Relaxed crystal structures

Tl2Cu3GaSe4 (C222), relaxed in r2SCAN+rVV10:
{"group": "C222", "cell": {"a": 5.594, "b": 13.881, "c": 5.557}, "sites": [["Tl", "4k", 0.25, 0.25, 0.2522], ["Cu", "2a", 0, 0, 0], ["Cu", "2b", 0, 0.5, 0], ["Cu", "2c", 0.5, 0, 0.5], ["Ga", "2d", 0, 0, 0.5], ["Se", "8l", 0.246, 0.109, 0.7456]]}

K2Cu3GaSe4 (C222), relaxed in r2SCAN+rVV10:
{"group": "C222", "cell": {"a": 5.621, "b": 13.689, "c": 5.597}, "sites": [["K", "4k", 0.25, 0.25, 0.2489], ["Cu", "2a", 0, 0, 0], ["Cu", "2b", 0, 0.5, 0], ["Cu", "2c", 0.5, 0, 0.5], ["Ga", "2d", 0, 0, 0.5], ["Se", "8l", 0.2458, 0.1096, 0.7459]]}

CuGa3P2Se2 (Fmm2), relaxed in r2SCAN+rVV10:
{"group": "Fmm2", "cell": {"a": 7.834, "b": 7.737, "c": 11.001}, "sites": [["Cu", "4a", 0, 0, 0], ["Ga", "4a", 0, 0, 0.5007], ["Ga", "8b", 0.25, 0.25, 0.2236], ["P", "8d", 0.243, 0, 0.106], ["Se", "8c", 0, 0.2474, 0.8626]]}
